Relaxed point defects in GeAs (P63/mmc)

Each is one defect in a periodic cell, named by the atoms that it adds and removes. Nearby atoms may have rearranged, and its site needn't be the most stable one. Unless it was free, the lattice is the bulk crystal's, which may come from another functional.

One interstitial As atom (As29Ge28, charge -3), relaxed in r2SCAN+rVV10:
57
Lattice="7.5208 6.5132 0 -1.8802 9.7698 0 0 0 15.8957" pbc="T T T"
As 7.519 6.516 0.004
As 5.609 7.679 1.562
As -0.061 10.936 1.611
As 5.573 14.155 1.558
As -0.104 4.422 1.717
As 3.695 4.378 1.711
As 1.862 7.683 1.721
As 3.732 10.902 1.779
Ge 5.575 5.511 2.728
Ge -0.097 8.746 2.726
Ge -0.062 2.243 2.769
Ge 1.791 5.497 2.795
Ge 3.734 8.739 2.922
Ge 1.829 11.981 2.895
Ge 5.549 12.041 2.933
Ge -0.072 2.212 5.233
Ge 1.806 5.481 5.248
Ge 5.565 5.496 5.197
Ge -0.087 8.734 5.204
Ge 1.896 12.017 5.342
Ge 3.618 8.79 5.37
Ge 5.554 11.913 5.379
As -0.001 4.345 6.426
As 3.717 4.458 6.399
As 1.756 7.626 6.423
As 5.574 7.639 6.379
As -0.042 10.896 6.361
As 5.567 14.177 6.365
As 3.691 10.902 6.621
As 1.923 5.386 9.277
As 0.055 2.097 9.532
As 5.661 5.377 9.526
As 0.046 8.641 9.518
As 3.87 8.651 9.478
As 1.909 11.816 9.475
As 5.634 11.934 9.473
Ge 3.72 4.255 10.548
Ge 0.074 4.357 10.517
Ge 2.002 7.495 10.527
Ge 3.817 10.804 10.64
Ge 5.71 7.532 10.694
Ge 0.065 10.787 10.691
Ge 5.69 14.07 10.665
Ge 0.095 4.263 12.962
Ge 3.84 4.318 12.996
Ge 1.929 7.537 12.975
Ge 3.841 10.797 13.094
Ge 5.709 14.051 13.128
Ge 5.751 7.546 13.172
Ge 0.077 10.786 13.158
As 1.921 5.379 14.116
As 3.786 8.612 14.173
As 1.946 11.919 14.189
As 5.741 11.866 14.172
As 0.087 2.154 14.318
As 5.74 5.376 14.325
As 0.065 8.606 14.3

One interstitial As atom (As29Ge28, charge +2, atomic moments summing to 0.6 μB), relaxed in r2SCAN+rVV10:
57
Lattice="7.5208 6.5132 0 -1.8802 9.7698 0 0 0 15.8957" pbc="T T T"
As -0.06 4.434 1.596
As 3.726 4.426 1.566
As 5.554 7.623 1.569
As 1.825 7.655 1.648
As -0.046 10.868 1.597
As 3.764 10.879 1.575
As 5.607 14.156 1.667
Ge -0.091 2.23 2.625
Ge 1.851 12 2.611
Ge 1.826 5.47 2.729
Ge 5.582 5.488 2.743
Ge -0.057 8.748 2.795
Ge 3.701 8.737 2.751
Ge 5.568 11.991 2.784
Ge 1.942 12.003 5.048
Ge -0.157 2.245 5.069
Ge 1.818 5.461 5.186
Ge 5.647 5.489 5.209
Ge 3.702 8.709 5.214
Ge -0.042 8.607 5.286
Ge 5.532 11.982 5.263
As -0.029 10.978 6.041
As -0.024 4.329 6.321
As 3.721 4.333 6.272
As 1.881 7.586 6.399
As 5.619 7.655 6.351
As 3.676 10.872 6.373
As 5.584 14.139 6.429
As 1.877 2.9 7.933
As 5.603 5.343 9.6
As -0.04 8.643 9.603
As 3.716 8.603 9.562
As 5.65 11.889 9.567
As -0.009 2.105 9.724
As 1.86 5.376 9.666
As 1.806 11.888 9.715
Ge 1.855 7.579 10.75
Ge 3.826 10.756 10.696
Ge 5.629 14.044 10.739
Ge -0.015 4.307 10.785
Ge 3.761 4.312 10.802
Ge 5.548 7.495 10.761
Ge -0.023 10.733 10.849
Ge -0.015 4.264 13.236
Ge 1.864 7.524 13.214
Ge 5.626 7.511 13.234
Ge 3.753 10.776 13.177
Ge 5.632 14.031 13.199
Ge 3.758 4.269 13.257
Ge -0.017 10.766 13.291
As 1.849 5.364 14.347
As 3.729 8.624 14.322
As 1.877 11.859 14.345
As 5.6 11.87 14.327
As -0.044 2.106 14.366
As 5.636 5.35 14.361
As -0.033 8.585 14.364

One interstitial As atom (As29Ge28, charge -2, atomic moments summing to 0.6 μB), relaxed in r2SCAN+rVV10:
57
Lattice="7.5208 6.5132 0 -1.8802 9.7698 0 0 0 15.8957" pbc="T T T"
As 7.517 6.516 0
As 5.601 7.641 1.629
As 5.563 14.118 1.588
As -0.093 4.397 1.719
As 3.693 4.359 1.683
As 1.835 7.655 1.686
As -0.074 10.901 1.655
As 3.751 10.893 1.731
Ge -0.069 2.229 2.797
Ge 1.804 5.477 2.792
Ge 5.564 5.46 2.756
Ge -0.104 8.705 2.753
Ge 3.687 8.731 2.865
Ge 1.854 11.96 2.86
Ge 5.558 12.005 2.935
Ge 1.808 5.463 5.248
Ge 5.581 5.468 5.221
Ge -0.087 8.717 5.223
Ge -0.055 2.214 5.255
Ge 3.652 8.76 5.324
Ge 1.882 12.001 5.317
Ge 5.565 11.908 5.385
As 0.005 4.342 6.448
As 3.715 4.43 6.397
As 1.784 7.617 6.394
As 5.595 7.627 6.372
As -0.033 10.878 6.368
As 5.58 14.16 6.394
As 3.684 10.874 6.569
As 1.946 5.406 9.321
As 0.054 2.12 9.497
As 5.665 5.405 9.528
As 0.041 8.655 9.519
As 3.848 8.664 9.5
As 1.918 11.85 9.491
As 5.635 11.943 9.455
Ge 0.072 4.37 10.509
Ge 3.747 4.28 10.576
Ge 1.981 7.519 10.569
Ge 3.826 10.821 10.645
Ge 5.69 14.074 10.642
Ge 5.72 7.566 10.671
Ge 0.055 10.813 10.67
Ge 0.085 4.292 12.958
Ge 3.793 4.331 13.035
Ge 1.957 7.555 13.028
Ge 5.746 7.583 13.14
Ge 0.077 10.832 13.134
Ge 3.834 10.81 13.101
Ge 5.711 14.061 13.1
As 1.892 5.395 14.164
As 3.806 8.633 14.208
As 1.947 11.93 14.21
As 5.732 11.89 14.174
As 0.078 2.182 14.295
As 5.725 5.394 14.251
As 0.046 8.648 14.258

Ge in place of one As atom (As27Ge29, charge +1), relaxed in r2SCAN+rVV10:
56
Lattice="7.5208 6.5132 0 -1.8802 9.7698 0 0 0 15.8957" pbc="T T T"
As -0.002 4.396 1.665
As 3.753 4.396 1.683
As 1.873 7.649 1.674
As 5.638 7.65 1.659
As 0.003 10.903 1.668
As 3.759 10.907 1.679
As 5.648 14.165 1.683
Ge -0.019 2.23 2.789
Ge 1.852 5.489 2.809
Ge 5.622 5.491 2.798
Ge 3.74 8.737 2.8
Ge -0.016 8.751 2.818
Ge 1.856 12 2.808
Ge 5.625 11.999 2.807
Ge 0 2.232 5.252
Ge 1.872 5.482 5.273
Ge 5.64 5.488 5.261
Ge -0.004 8.74 5.284
Ge 3.755 8.742 5.262
Ge 1.875 12 5.274
Ge 5.63 11.994 5.271
As 0.009 4.38 6.409
As 3.778 4.396 6.397
As 1.899 7.646 6.403
As 5.664 7.655 6.392
As -0.002 10.915 6.413
As 3.769 10.902 6.403
As 5.647 14.159 6.401
As 5.591 5.348 9.515
As 1.898 5.4 9.523
As 0.003 8.6 9.509
As 3.718 8.656 9.479
As 1.896 11.865 9.5
As 5.626 11.933 9.496
Ge 0.007 2.12 9.582
Ge 5.605 7.534 10.541
Ge 3.749 4.244 10.639
Ge 0.002 4.323 10.566
Ge 1.902 7.552 10.642
Ge 0.034 10.769 10.588
Ge 3.796 10.804 10.624
Ge 5.635 14.078 10.632
Ge 5.653 7.535 13.044
Ge 0.021 4.282 13.068
Ge 3.786 4.266 13.109
Ge 1.906 7.542 13.098
Ge 0.031 10.783 13.076
Ge 3.793 10.79 13.086
Ge 5.662 14.054 13.098
As 0 2.107 14.153
As 1.881 5.37 14.201
As 5.646 5.388 14.201
As 0.006 8.63 14.224
As 3.773 8.629 14.209
As 1.891 11.867 14.218
As 5.648 11.887 14.211

As in place of one Ge atom (As29Ge27, charge -1), relaxed in r2SCAN+rVV10:
56
Lattice="7.5208 6.5132 0 -1.8802 9.7698 0 0 0 15.8957" pbc="T T T"
As 0.186 10.778 1.406
As 0.034 4.372 1.472
As 5.549 7.584 1.475
As 3.774 4.317 1.591
As 1.903 7.573 1.586
As 3.766 10.842 1.598
As 5.661 14.079 1.579
As 0.029 2.108 2.591
Ge 1.868 5.404 2.711
Ge 5.64 5.436 2.678
Ge 0.003 8.69 2.683
Ge 3.757 8.676 2.718
Ge 1.876 11.931 2.706
Ge 5.67 11.894 2.707
Ge -0.036 2.23 5.232
Ge 1.837 5.435 5.192
Ge 5.63 5.472 5.154
Ge -0.014 8.737 5.174
Ge 3.767 8.684 5.184
Ge 1.841 11.938 5.174
Ge 5.664 11.957 5.189
As 3.768 4.347 6.269
As 1.883 7.618 6.298
As 3.762 10.869 6.28
As 5.641 14.137 6.293
As 0.001 4.391 6.419
As 5.619 7.591 6.367
As 0 10.871 6.366
As -0.012 2.165 9.604
As 1.868 5.431 9.582
As 5.634 5.427 9.587
As -0.014 8.673 9.595
As 3.745 8.683 9.589
As 1.867 11.937 9.579
As 5.625 11.943 9.59
Ge 0.006 4.338 10.724
Ge 3.766 4.335 10.712
Ge 1.888 7.589 10.732
Ge 5.637 7.587 10.73
Ge 0.013 10.84 10.73
Ge 3.759 10.849 10.724
Ge 5.642 14.1 10.739
Ge 0 4.349 13.182
Ge 3.766 4.344 13.172
Ge 1.89 7.601 13.195
Ge 5.632 7.601 13.189
Ge 0.015 10.861 13.187
Ge 3.753 10.86 13.185
Ge 5.638 14.121 13.198
As -0.014 2.176 14.307
As 1.868 5.429 14.313
As 5.616 5.435 14.325
As -0.008 8.694 14.324
As 3.742 8.7 14.332
As 5.624 11.944 14.32
As 1.868 11.962 14.324

As in place of one Ge atom (As65Ge63, charge +1), relaxed in r2SCAN+rVV10:
128
Lattice="15.0416 0 0 7.5208 13.0264 0 0 0 15.8957" pbc="T T T"
As 1.839 1.121 1.624
As 5.609 1.106 1.601
As 9.378 1.108 1.601
As 13.146 1.121 1.628
As 3.736 4.372 1.605
As 7.493 4.366 1.604
As 11.248 4.373 1.605
As 15.012 4.351 1.626
As 5.612 7.621 1.604
As 9.369 7.625 1.605
As 13.138 7.627 1.6
As 16.886 7.627 1.601
As 7.496 10.875 1.603
As 11.259 10.884 1.6
As 15.019 10.884 1.604
As 18.774 10.886 1.598
Ge 3.744 2.211 2.749
Ge 7.491 2.198 2.736
Ge 11.237 2.213 2.75
Ge 5.618 5.454 2.741
Ge 9.365 5.456 2.74
Ge 13.113 5.464 2.749
Ge 16.909 5.46 2.747
Ge 7.487 8.704 2.741
Ge 11.246 8.708 2.737
Ge 15.01 8.716 2.74
Ge 18.775 8.708 2.734
Ge 9.372 11.948 2.746
Ge 20.66 11.948 2.746
Ge 13.137 11.965 2.739
Ge 16.896 11.966 2.74
As 15.014 2.198 2.809
Ge 3.745 2.207 5.199
Ge 7.492 2.2 5.192
Ge 11.236 2.21 5.201
Ge 5.615 5.455 5.196
Ge 9.365 5.456 5.194
Ge 13.116 5.469 5.2
Ge 16.906 5.465 5.199
Ge 7.486 8.706 5.195
Ge 11.246 8.708 5.193
Ge 15.01 8.714 5.192
Ge 18.774 8.709 5.19
Ge 9.375 11.95 5.197
Ge 13.135 11.967 5.192
Ge 16.897 11.967 5.192
Ge 20.656 11.952 5.198
Ge 15.012 2.201 5.319
As 1.88 1.096 6.33
As 5.617 1.112 6.326
As 9.368 1.112 6.328
As 13.103 1.099 6.331
As 3.735 4.374 6.334
As 7.491 4.369 6.329
As 11.246 4.378 6.334
As 15.011 4.409 6.331
As 5.608 7.627 6.33
As 9.368 7.627 6.328
As 13.131 7.637 6.331
As 16.892 7.635 6.326
As 7.494 10.878 6.332
As 11.259 10.88 6.327
As 15.017 10.886 6.324
As 18.774 10.88 6.326
As 3.754 2.17 9.566
As 7.514 2.168 9.567
As 11.274 2.171 9.564
As 15.035 2.168 9.564
As 5.633 5.423 9.565
As 9.394 5.423 9.568
As 13.153 5.424 9.564
As 16.916 5.424 9.564
As 7.515 8.683 9.566
As 11.274 8.681 9.566
As 15.035 8.681 9.565
As 18.796 8.681 9.566
As 9.394 11.936 9.566
As 13.154 11.937 9.567
As 16.916 11.938 9.567
As 20.676 11.935 9.565
Ge 1.875 1.084 10.69
Ge 5.634 1.084 10.694
Ge 9.396 1.085 10.693
Ge 13.154 1.083 10.689
Ge 3.754 4.342 10.696
Ge 7.513 4.341 10.696
Ge 11.276 4.341 10.698
Ge 15.035 4.342 10.689
Ge 5.636 7.596 10.693
Ge 9.394 7.597 10.694
Ge 13.156 7.597 10.693
Ge 16.916 7.597 10.693
Ge 7.515 10.854 10.698
Ge 11.275 10.853 10.695
Ge 15.036 10.854 10.694
Ge 18.796 10.854 10.695
Ge 1.876 1.085 13.141
Ge 5.635 1.085 13.149
Ge 9.394 1.083 13.148
Ge 13.157 1.085 13.14
Ge 7.513 4.34 13.149
Ge 15.034 4.341 13.141
Ge 5.634 7.599 13.146
Ge 9.396 7.599 13.147
Ge 13.157 7.6 13.147
Ge 16.915 7.6 13.148
Ge 11.275 10.854 13.15
Ge 15.036 10.854 13.149
Ge 18.793 10.854 13.15
Ge 3.753 4.34 13.153
Ge 11.275 4.341 13.155
Ge 7.516 10.855 13.154
As 3.75 2.165 14.278
As 7.513 2.169 14.278
As 11.277 2.164 14.275
As 15.035 2.17 14.268
As 5.632 5.428 14.277
As 9.391 5.428 14.278
As 13.158 5.428 14.275
As 16.908 5.427 14.273
As 7.513 8.682 14.278
As 11.274 8.683 14.277
As 15.034 8.684 14.278
As 18.794 8.683 14.278
As 9.395 11.946 14.277
As 13.154 11.94 14.276
As 16.913 11.94 14.279
As 20.672 11.945 14.274

Ge in place of one As atom (As63Ge65, charge -1), relaxed in r2SCAN+rVV10:
128
Lattice="15.0416 0 0 7.5208 13.0264 0 0 0 15.8957" pbc="T T T"
As 1.884 1.091 1.628
As 5.649 1.087 1.62
As 9.408 1.088 1.621
As 13.172 1.09 1.626
As 3.769 4.348 1.619
As 7.527 4.347 1.621
As 11.287 4.348 1.62
As 15.047 4.341 1.628
As 5.651 7.603 1.622
As 9.406 7.601 1.621
As 13.169 7.602 1.62
As 16.929 7.602 1.62
As 7.526 10.859 1.621
As 11.287 10.858 1.622
As 15.047 10.86 1.618
As 18.807 10.858 1.62
Ge 3.769 2.177 2.751
Ge 7.527 2.175 2.751
Ge 11.287 2.177 2.752
Ge 15.047 2.173 2.768
Ge 5.646 5.432 2.754
Ge 9.405 5.431 2.754
Ge 13.165 5.432 2.754
Ge 16.927 5.431 2.752
Ge 7.528 8.689 2.754
Ge 11.286 8.686 2.752
Ge 15.048 8.689 2.75
Ge 18.809 8.687 2.75
Ge 9.405 11.944 2.755
Ge 13.166 11.943 2.752
Ge 16.926 11.943 2.752
Ge 20.685 11.943 2.754
Ge 3.765 2.175 5.204
Ge 7.526 2.174 5.205
Ge 11.287 2.174 5.206
Ge 15.047 2.177 5.226
Ge 5.645 5.431 5.208
Ge 9.406 5.431 5.208
Ge 13.167 5.431 5.207
Ge 16.925 5.432 5.206
Ge 7.526 8.691 5.208
Ge 11.287 8.689 5.206
Ge 15.047 8.689 5.204
Ge 18.805 8.689 5.204
Ge 9.406 11.947 5.208
Ge 13.165 11.945 5.206
Ge 16.926 11.945 5.205
Ge 20.686 11.947 5.207
As 1.892 1.091 6.349
As 5.646 1.092 6.335
As 9.406 1.091 6.336
As 13.161 1.09 6.348
As 3.764 4.347 6.337
As 7.526 4.346 6.337
As 11.287 4.347 6.339
As 15.047 4.355 6.349
As 5.645 7.606 6.335
As 9.407 7.605 6.336
As 13.168 7.606 6.336
As 16.927 7.605 6.336
As 7.526 10.864 6.34
As 11.286 10.861 6.339
As 15.046 10.861 6.336
As 18.806 10.861 6.336
Ge 15.033 2.151 9.345
As 3.77 2.147 9.567
As 11.258 2.145 9.57
As 7.515 2.153 9.576
As 5.638 5.42 9.57
As 9.399 5.415 9.57
As 13.165 5.433 9.566
As 16.914 5.436 9.566
As 7.518 8.679 9.572
As 11.28 8.676 9.576
As 15.036 8.672 9.578
As 18.792 8.675 9.577
As 9.411 11.928 9.568
As 13.153 11.93 9.579
As 16.914 11.928 9.581
As 20.655 11.925 9.573
Ge 1.819 1.114 10.629
Ge 13.21 1.11 10.631
Ge 15.042 4.26 10.62
Ge 5.636 1.08 10.706
Ge 9.392 1.078 10.707
Ge 3.748 4.328 10.677
Ge 7.517 4.331 10.694
Ge 11.292 4.326 10.679
Ge 5.637 7.593 10.697
Ge 9.398 7.59 10.695
Ge 13.153 7.586 10.702
Ge 16.92 7.588 10.705
Ge 11.269 10.843 10.702
Ge 15.034 10.845 10.703
Ge 18.797 10.84 10.707
Ge 7.515 10.864 10.683
Ge 1.883 1.076 13.086
Ge 13.148 1.071 13.088
Ge 3.755 4.334 13.135
Ge 7.517 4.334 13.149
Ge 11.282 4.331 13.136
Ge 15.038 4.339 13.077
Ge 9.395 7.592 13.15
Ge 7.514 10.856 13.141
Ge 5.635 1.079 13.158
Ge 9.396 1.078 13.159
Ge 5.638 7.594 13.151
Ge 13.156 7.588 13.154
Ge 16.918 7.59 13.157
Ge 11.271 10.847 13.154
Ge 15.035 10.847 13.156
Ge 18.799 10.846 13.159
As 15.034 2.164 14.221
As 3.743 2.163 14.265
As 7.514 2.166 14.285
As 11.287 2.16 14.267
As 5.634 5.42 14.273
As 9.4 5.417 14.272
As 13.168 5.407 14.26
As 16.906 5.407 14.26
As 7.516 8.684 14.276
As 11.273 8.675 14.281
As 15.034 8.676 14.285
As 18.798 8.675 14.286
As 9.39 11.948 14.265
As 13.153 11.931 14.284
As 16.914 11.931 14.286
As 20.677 11.945 14.271
